Relaxed structures: R-3m CsICl2(01-12) on F-43m ZnS(110)

3 cells of CsICl2(01-12) on 5 of ZnS(110), with [01-1-1] along [001]; the film is strained by +1.5% and −1.3% in the plane and +0.1% along its normal. The learned potential PET-MAD placed the film on the substrate, for up to three pairs of terminations. DFT then relaxed up to 6 Å on each side of the interface, with the rest of the substrate held and the rest of the film rigid, and the same atoms of each slab alone.

The interface (30 Cl, 15 Cs, 15 I, 50 S and 50 Zn atoms), relaxed in r2SCAN+rVV10:
160
Lattice="0 5.3705 0 -18.9875 0 0 0 0 51.84" pbc="T T F"
S -15.192 4.121 6.544
S -11.394 4.121 6.544
S -7.597 4.121 6.544
S -3.799 4.121 6.544
S -0.002 4.121 6.544
Zn -17.092 3.067 7.11
Zn -13.294 3.067 7.11
Zn -9.497 3.067 7.11
Zn -5.699 3.067 7.11
Zn -1.902 3.067 7.11
Zn -15.188 5.366 8.485
Zn -11.391 5.366 8.485
Zn -7.593 5.366 8.485
Zn -3.796 5.366 8.485
Zn 0.002 5.366 8.485
S -17.088 1.343 8.586
S -13.29 1.343 8.586
S -9.493 1.343 8.586
S -5.695 1.343 8.586
S -1.898 1.343 8.586
S -15.189 4.047 10.443
S -11.391 4.047 10.443
S -7.594 4.047 10.443
S -3.796 4.047 10.443
S 0.001 4.047 10.443
Zn -17.087 2.696 10.492
Zn -13.29 2.696 10.492
Zn -9.493 2.696 10.492
Zn -5.695 2.696 10.492
Zn -1.898 2.696 10.492
Zn -15.19 0 12.363
Zn -11.393 0 12.363
Zn -7.595 0 12.363
Zn -3.797 0 12.363
Zn 0 0 12.363
S -17.089 1.343 12.363
S -13.291 1.343 12.363
S -9.494 1.343 12.363
S -5.696 1.343 12.363
S -1.899 1.343 12.363
Zn -17.089 2.685 14.262
Zn -13.291 2.685 14.262
Zn -9.494 2.685 14.262
Zn -5.696 2.685 14.262
Zn -1.899 2.685 14.262
S -15.19 4.028 14.262
S -11.393 4.028 14.262
S -7.595 4.028 14.262
S -3.797 4.028 14.262
S 0 4.028 14.262
Zn -15.19 0 16.16
Zn -11.393 0 16.16
Zn -7.595 0 16.16
Zn -3.797 0 16.16
Zn 0 0 16.16
S -17.089 1.343 16.16
S -13.291 1.343 16.16
S -9.494 1.343 16.16
S -5.696 1.343 16.16
S -1.899 1.343 16.16
Zn -17.089 2.685 18.059
Zn -13.291 2.685 18.059
Zn -9.494 2.685 18.059
Zn -5.696 2.685 18.059
Zn -1.899 2.685 18.059
S -15.19 4.028 18.059
S -11.393 4.028 18.059
S -7.595 4.028 18.059
S -3.797 4.028 18.059
S 0 4.028 18.059
Zn -15.192 0.004 19.943
Zn -11.398 0.023 19.915
Zn 0.002 0.023 19.916
Zn -7.57 0.001 19.955
Zn -3.825 0 19.956
S -9.485 1.344 19.956
S -1.911 1.345 19.957
S -17.084 1.36 19.98
S -13.3 1.361 19.98
S -5.698 1.376 20.006
S -18.978 4.007 21.801
S -11.41 4.008 21.801
Zn -17.065 2.67 21.933
Zn -13.323 2.67 21.934
Zn -9.466 2.707 21.86
Zn -1.934 2.706 21.863
S -15.194 4.038 21.855
S -7.57 4.029 21.866
S -3.829 4.029 21.867
Zn -5.7 2.62 22.026
Zn -11.397 0.374 23.229
Zn -0.005 0.373 23.229
Zn -15.195 0.188 23.58
Zn -7.655 0.211 23.564
Zn -3.749 0.21 23.566
S -9.543 1.48 23.791
S -1.858 1.479 23.795
S -17.109 1.416 23.888
S -13.28 1.415 23.89
S -5.702 1.348 23.984
Cl -15.2 4.053 25.548
Cl -8.377 4.094 25.522
Cl -3.044 4.092 25.524
Cs -18.453 3.037 26.98
Cs -11.961 3.041 26.986
I -15.207 0.591 27.279
I -8.697 0.563 27.264
I -2.73 0.563 27.266
Cs -5.713 3.062 27.353
Cl -15.213 2.497 28.95
Cl -8.955 2.446 28.989
Cl -2.478 2.447 28.989
Cl -18.379 0.479 29.558
Cl -12.037 0.478 29.559
Cl -5.715 0.423 29.654
I -18.378 2.373 31.287
I -12.049 2.373 31.287
I -5.72 2.373 31.287
Cs -15.214 5.056 31.285
Cs -8.885 5.056 31.285
Cs -2.556 5.056 31.285
Cl -18.392 4.272 32.983
Cl -12.063 4.272 32.983
Cl -5.734 4.272 32.983
Cl -15.203 2.313 33.639
Cl -8.874 2.313 33.639
Cl -2.545 2.313 33.639
Cs -18.379 1.532 35.341
Cs -12.05 1.532 35.341
Cs -5.721 1.532 35.341
I -15.214 4.219 35.343
I -8.884 4.219 35.343
I -2.555 4.219 35.343
Cl -15.228 0.748 37.039
Cl -8.899 0.748 37.039
Cl -2.57 0.748 37.039
Cl -18.368 4.16 37.695
Cl -12.039 4.16 37.695
Cl -5.709 4.16 37.695
I -18.378 0.695 39.399
I -12.049 0.695 39.399
I -5.72 0.695 39.399
Cs -15.214 3.378 39.397
Cs -8.885 3.378 39.397
Cs -2.556 3.378 39.397
Cl -18.383 2.588 41.111
Cl -12.054 2.588 41.111
Cl -5.724 2.588 41.111
Cl -15.213 0.662 41.794
Cl -8.884 0.662 41.794
Cl -2.555 0.662 41.794
Cs -18.375 5.231 43.396
Cs -12.046 5.231 43.396
Cs -5.717 5.231 43.396
I -15.208 2.561 43.568
I -8.879 2.561 43.568
I -2.55 2.561 43.568
Cl -15.212 4.44 45.244
Cl -8.883 4.44 45.244
Cl -2.554 4.44 45.244

The strained slab of R-3m CsICl2(01-12) alone (30 Cl, 15 Cs and 15 I atoms), relaxed in r2SCAN+rVV10:
60
Lattice="0 5.3705 0 -18.9875 0 0 0 0 33.6" pbc="T T F"
Cl -15.212 3.977 6.944
Cl -8.882 3.974 6.944
Cl -2.554 3.977 6.944
I -15.214 0.484 8.601
I -8.885 0.481 8.6
I -2.556 0.483 8.6
Cs -18.381 3.171 8.76
Cs -12.051 3.171 8.76
Cs -5.722 3.17 8.761
Cl -15.216 2.404 10.377
Cl -8.887 2.402 10.377
Cl -2.558 2.404 10.377
Cl -18.377 0.449 11.039
Cl -12.048 0.449 11.039
Cl -5.718 0.449 11.039
I -18.381 2.357 12.745
I -12.052 2.357 12.745
I -5.723 2.357 12.745
Cs -15.217 5.04 12.743
Cs -8.888 5.04 12.743
Cs -2.559 5.04 12.743
Cl -18.395 4.257 14.441
Cl -12.066 4.257 14.441
Cl -5.737 4.257 14.441
Cl -15.206 2.298 15.097
Cl -8.877 2.298 15.097
Cl -2.548 2.298 15.097
Cs -18.382 1.516 16.799
Cs -12.053 1.516 16.799
Cs -5.724 1.516 16.799
I -15.217 4.203 16.801
I -8.887 4.203 16.801
I -2.558 4.203 16.801
Cl -15.231 0.733 18.497
Cl -8.902 0.733 18.497
Cl -2.572 0.733 18.497
Cl -18.371 4.144 19.153
Cl -12.041 4.144 19.153
Cl -5.712 4.144 19.153
I -18.381 0.679 20.857
I -12.052 0.679 20.857
I -5.723 0.679 20.857
Cs -15.217 3.362 20.855
Cs -8.888 3.362 20.855
Cs -2.559 3.362 20.855
Cl -18.386 2.573 22.569
Cl -12.057 2.573 22.569
Cl -5.728 2.573 22.569
Cl -15.216 0.646 23.253
Cl -8.887 0.646 23.253
Cl -2.558 0.646 23.253
Cs -18.378 5.216 24.855
Cs -12.049 5.216 24.855
Cs -5.72 5.216 24.855
I -15.211 2.546 25.026
I -8.882 2.546 25.026
I -2.553 2.546 25.026
Cl -15.215 4.424 26.702
Cl -8.886 4.424 26.702
Cl -2.557 4.424 26.702
